Relaxed crystal structures

Bi8S3 (R-3m), relaxed in r2SCAN+rVV10:
{"group": "R-3m", "cell": {"a": 4.306, "c": 63.286}, "sites": [["Bi", "6c", 0, 0, 0.084], ["Bi", "6c", 0, 0, 0.1801], ["Bi", "6c", 0, 0, 0.3596], ["Bi", "6c", 0, 0, 0.4443], ["S", "3a", 0, 0, 0], ["S", "6c", 0, 0, 0.2864]]}
